Relaxed surfaces of Ti3Mn3Ge2Si (P-62m)

Miller indices refer to the conventional cell with roughly a = 6.6 Å, c = 3.5 Å. A slab's termination, or an adsorbate's site, needn't be the most stable one. Unless it was free, the lattice is the bulk crystal's, which may come from another functional.

A (11-21) slab (10 Ge, 15 Mn, 5 Si and 15 Ti atoms, net moment 36.9 μB), relaxed in r2SCAN with the first 13 atoms held:
45
Lattice="7.4701 0 0 -1.1344 7.3835 0 0 0 25.6167" pbc="T T F"
Si 0.867 1.01 10.982
Mn 2.439 2.842 11.002
Ge 6.336 4.482 12.193
Ge 3.468 6.943 12.193
Ti 4.952 2.202 12.411
Ti 1.425 5.229 12.411
Mn 2.439 0.702 12.788
Mn 0.324 2.517 12.788
Ti 6.027 7.023 12.967
Si 2.601 3.031 13.403
Mn 4.173 4.863 13.424
Ge 6.336 1.58 14.614
Ge 0.599 6.502 14.614
Ge 2.908 0.468 7.267
Ge 0.021 2.945 7.267
Ti 5.4 1.252 7.705
Ti 0.417 5.528 7.705
Mn 5.339 4.049 7.966
Mn 3.192 5.892 7.966
Ti 2.53 2.948 8.194
Si 5.517 6.429 8.386
Mn 0.754 0.879 8.522
Ge 4.595 2.478 9.813
Ge 1.751 4.918 9.813
Ti 3.219 0.197 9.996
Ti -0.294 3.211 9.996
Mn 6.06 0.473 10.317
Mn -0.452 6.062 10.317
Ti 4.322 5.037 10.519
Ti 6.714 4.195 14.85
Ti 3.127 7.273 14.85
Mn 4.151 2.695 15.284
Mn 2.033 4.513 15.284
Ti 1.43 1.667 15.405
Si 4.357 5.077 15.748
Mn 5.939 6.922 15.895
Ti 6.013 1.813 17.179
Ti 0.879 6.219 17.179
Ge 3.484 1.082 17.273
Ge 0.54 3.608 17.273
Ti 3.153 3.675 17.584
Mn 5.791 4.672 17.616
Mn 3.738 6.433 17.616
Mn 1.17 1.364 18.173
Si 5.965 6.952 18.396

A (10-10) slab (4 Ge, 6 Mn, 2 Si and 6 Ti atoms, net moment 13.6 μB), relaxed in r2SCAN:
18
Lattice="3.5988 0 0 0 6.5461 0 0 0 25.0172" pbc="T T F"
Ti 1.799 1.383 7.547
Ge 0 3.294 7.702
Mn 0 5.751 8.273
Mn 0 1.578 9.628
Ti 1.799 3.848 9.657
Si 1.799 6.51 9.711
Mn 0 5.761 11.107
Ge 0 3.267 11.519
Ti 1.799 1.339 12.023
Ti 1.799 4.612 12.994
Ge 0 6.54 13.499
Mn 0 2.487 13.91
Si 1.799 3.237 15.306
Ti 1.799 0.575 15.36
Mn 0 4.851 15.39
Mn 0 2.477 16.745
Ge 0 0.021 17.315
Ti 1.799 4.656 17.47

A (20-21) slab (20 Ge, 30 Mn, 10 Si and 30 Ti atoms, net moment 72.7 μB), relaxed in r2SCAN:
90
Lattice="6.5461 0 0 0 18.3243 0 0 0 25.8339" pbc="T T F"
Mn 4.924 0.014 7.45
Ge 3.332 4.069 7.976
Ge 0.009 13.22 7.99
Si 0.088 1.491 8.245
Ti 1.899 6.23 8.293
Si 3.208 10.592 8.328
Ti 5.256 15.505 8.265
Mn 0.88 3.764 8.494
Mn 4.074 8.377 8.523
Mn 4.102 12.869 8.478
Mn 0.722 17.503 8.516
Ti 2.686 1.446 8.607
Ge 6.544 8 8.64
Ti 5.92 10.61 8.575
Ge 3.166 17.084 8.637
Ti 5.185 5.686 8.977
Ti 1.848 14.819 8.993
Mn 4.945 2.81 9.425
Mn 1.649 12.019 9.484
Ti 1.902 9.152 10.237
Ti 5.175 18.311 10.259
Ge 3.285 6.841 10.364
Ge -0.001 16.003 10.417
Mn 0.814 1.898 10.596
Mn 4.061 11.076 10.618
Ti 2.719 4.248 10.704
Si 6.532 4.191 10.697
Mn 0.779 6.51 10.655
Si 3.266 13.373 10.709
Ti 5.967 13.415 10.707
Mn 4.047 15.684 10.678
Ge 3.306 1.686 11.083
Ti 5.242 8.511 11.077
Ge 0.011 10.852 11.057
Ti 1.971 17.669 11.085
Mn 4.956 5.646 11.822
Mn 1.683 14.81 11.839
Ge 0.013 0.487 12.526
Ti 5.213 2.794 12.541
Ge 3.267 9.646 12.523
Ti 1.922 11.959 12.54
Mn 4.096 0.189 12.942
Mn 0.823 4.784 12.892
Si 0.032 7.063 12.907
Ti 2.69 7.068 12.894
Mn 0.805 9.349 12.91
Mn 4.078 13.949 12.924
Si 3.305 16.235 12.927
Ti 5.963 16.23 12.94
Ti 1.94 2.18 13.292
Ge 3.287 4.487 13.308
Ti 5.195 11.339 13.294
Ge 6.54 13.652 13.311
Mn 4.956 8.488 13.995
Mn 1.683 17.652 14.012
Ti 5.244 5.63 14.749
Ge 0.033 3.288 14.751
Ge 3.284 12.447 14.777
Ti 1.968 14.787 14.757
Ti 5.992 0.726 15.13
Si 3.259 0.783 15.137
Ti 2.694 9.883 15.127
Si 6.539 9.925 15.125
Mn 4.087 3.076 15.238
Mn 0.774 7.615 15.156
Mn 0.788 12.222 15.216
Mn 4.052 16.788 15.179
Ge 3.273 7.295 15.417
Ge 0.012 16.458 15.47
Ti 1.902 4.987 15.575
Ti 5.175 14.146 15.597
Mn 4.922 11.279 16.35
Mn 1.672 2.164 16.409
Ti 5.122 8.479 16.841
Ti 1.912 17.612 16.857
Ti 5.959 3.528 17.227
Ge 6.439 6.214 17.197
Ge 3.271 15.298 17.194
Mn 4.153 1.21 17.34
Mn 3.995 5.795 17.318
Ti 2.647 12.688 17.259
Mn 0.801 14.921 17.311
Mn 0.829 10.429 17.356
Si 6.481 12.706 17.506
Ti 5.172 17.068 17.541
Si 3.362 3.483 17.589
Ti 1.983 7.793 17.569
Ge 3.282 10.079 17.844
Ge 0.059 0.905 17.858
Mn 1.651 4.96 18.384

A (10-11) slab (16 Ge, 24 Mn, 8 Si and 24 Ti atoms, net moment 59.4 μB), relaxed in r2SCAN:
72
Lattice="6.5461 0 0 0 13.4298 0 0 0 26.8533" pbc="T T F"
Mn 4.872 0.189 7.518
Ti 5.239 3.006 7.915
Ti 1.97 9.676 7.925
Ge 3.282 11.865 8.24
Ge 0.083 5.22 8.274
Mn 4.159 5.567 8.26
Mn 0.844 12.303 8.271
Si 0.154 1.098 8.725
Si 3.219 7.681 8.773
Ti 2.724 0.962 9.002
Ti 5.901 7.666 9.034
Ge 3.176 3.525 9.319
Ge 6.432 10.224 9.279
Mn 4.02 9.859 9.624
Mn 0.762 3.22 9.656
Ti 1.906 5.764 10.119
Ti 5.191 12.471 10.093
Mn 4.961 1.93 10.338
Mn 1.64 8.673 10.371
Ti 5.2 4.846 10.701
Ti 1.934 11.568 10.66
Mn 0.815 0.742 11.078
Mn 4.084 7.449 11.072
Ge 3.29 0.338 11.443
Ge 0.007 7.051 11.452
Si 0.007 2.864 11.914
Ti 2.697 2.907 11.914
Si 3.271 9.577 11.904
Ti 5.961 9.617 11.898
Ge 3.259 5.459 12.414
Ge 0.001 12.171 12.401
Mn 0.799 5.012 12.684
Mn 4.079 11.727 12.671
Ti 5.206 0.924 13.163
Ti 1.919 7.644 13.162
Mn 4.939 3.859 13.429
Mn 1.666 10.571 13.424
Ti 1.933 0.077 13.69
Ti 5.192 6.786 13.692
Mn 0.806 2.703 14.182
Mn 4.072 9.418 14.17
Ge 6.532 8.971 14.439
Ge 3.274 2.259 14.452
Si 6.545 4.853 14.95
Ti 5.97 11.524 14.939
Si 3.28 11.566 14.94
Ti 2.688 4.813 14.956
Ge 0.017 0.662 15.411
Ge 3.281 7.379 15.401
Mn 4.088 0.258 15.775
Mn 0.81 6.981 15.781
Ti 5.207 2.862 16.193
Ti 1.927 9.584 16.152
Mn 4.913 5.757 16.482
Mn 1.688 12.5 16.516
Ti 5.179 8.666 16.734
Ti 1.918 1.959 16.761
Mn 0.747 4.571 17.23
Mn 4.035 11.21 17.198
Ge 6.449 10.905 17.534
Ge 3.159 4.206 17.575
Ti 2.628 6.764 17.819
Ti 5.997 0.038 17.851
Si 6.492 6.749 18.08
Si 3.427 13.333 18.128
Mn 4.117 2.127 18.582
Ge 0.009 2.565 18.613
Mn 0.886 8.863 18.593
Ge 3.356 9.21 18.579
Ti 5.243 4.754 18.929
Ti 1.966 11.424 18.938
Mn 1.599 0.811 19.335

A (11-22) slab (16 Ge, 24 Mn, 8 Si and 24 Ti atoms, net moment 59.6 μB), relaxed in r2SCAN with the first 29 atoms held:
72
Lattice="7.4701 0 0 0 11.3382 0 0 0 27.6771" pbc="T T F"
Mn 1.029 1.393 11.538
Mn 1.029 9.945 11.538
Mn 0.276 5.669 11.952
Ti 3.777 2.324 12.081
Ti 3.777 9.014 12.081
Ti 3.117 5.669 12.443
Si 2.601 0 12.727
Ge 6.336 1.89 12.727
Ge 6.336 9.448 12.727
Mn 5.631 4.276 13.115
Mn 5.631 7.063 13.115
Mn 4.878 0 13.529
Ti 0.908 3.345 13.657
Ti 0.908 7.993 13.657
Ti 0.249 0 14.02
Ge 3.468 3.779 14.304
Si 7.203 5.669 14.304
Ge 3.468 7.559 14.304
Mn 2.763 1.393 14.691
Mn 2.763 9.945 14.691
Mn 2.009 5.669 15.105
Ti 5.51 2.324 15.234
Ti 5.51 9.014 15.234
Ti 4.851 5.669 15.597
Si 4.334 0 15.881
Ge 0.599 1.89 15.881
Ge 0.599 9.448 15.881
Mn 7.365 4.276 16.268
Mn 7.365 7.063 16.268
Ti 5.049 3.588 7.68
Ti 5.049 7.751 7.68
Ge 0.134 3.831 7.948
Ge 0.134 7.507 7.948
Si 3.623 5.669 8.01
Mn 6.857 1.508 8.494
Mn 6.857 9.83 8.494
Mn 6.062 5.669 8.813
Ti 2.045 2.409 9.081
Ti 2.045 8.929 9.081
Ti 1.4 5.669 9.359
Si 0.999 0 9.451
Ge 4.568 1.813 9.476
Ge 4.568 9.525 9.476
Mn 3.934 4.253 9.975
Mn 3.934 7.085 9.975
Mn 3.184 0 10.416
Ti 6.647 3.355 10.536
Ti 6.647 7.983 10.536
Ti 6.033 0 10.845
Ge 1.745 3.806 11.2
Si 5.463 5.669 11.151
Ge 1.745 7.532 11.2
Mn 6.609 0 16.723
Ti 2.638 3.312 16.805
Ti 2.638 8.027 16.805
Ti 1.983 0 17.176
Si 1.493 5.669 17.4
Ge 5.196 3.728 17.58
Ge 5.196 7.61 17.58
Mn 4.438 1.378 17.881
Mn 4.438 9.96 17.881
Mn 3.723 5.669 18.168
Ti 7.247 2.273 18.297
Ti 7.247 9.065 18.297
Ti 6.671 5.669 18.53
Si 6.06 0 19.143
Ge 2.301 1.974 19.126
Ge 2.301 9.365 19.126
Mn 1.462 4.323 19.414
Mn 1.462 7.015 19.414
Mn 0.894 0 19.715
Ti 3.679 0 20.019
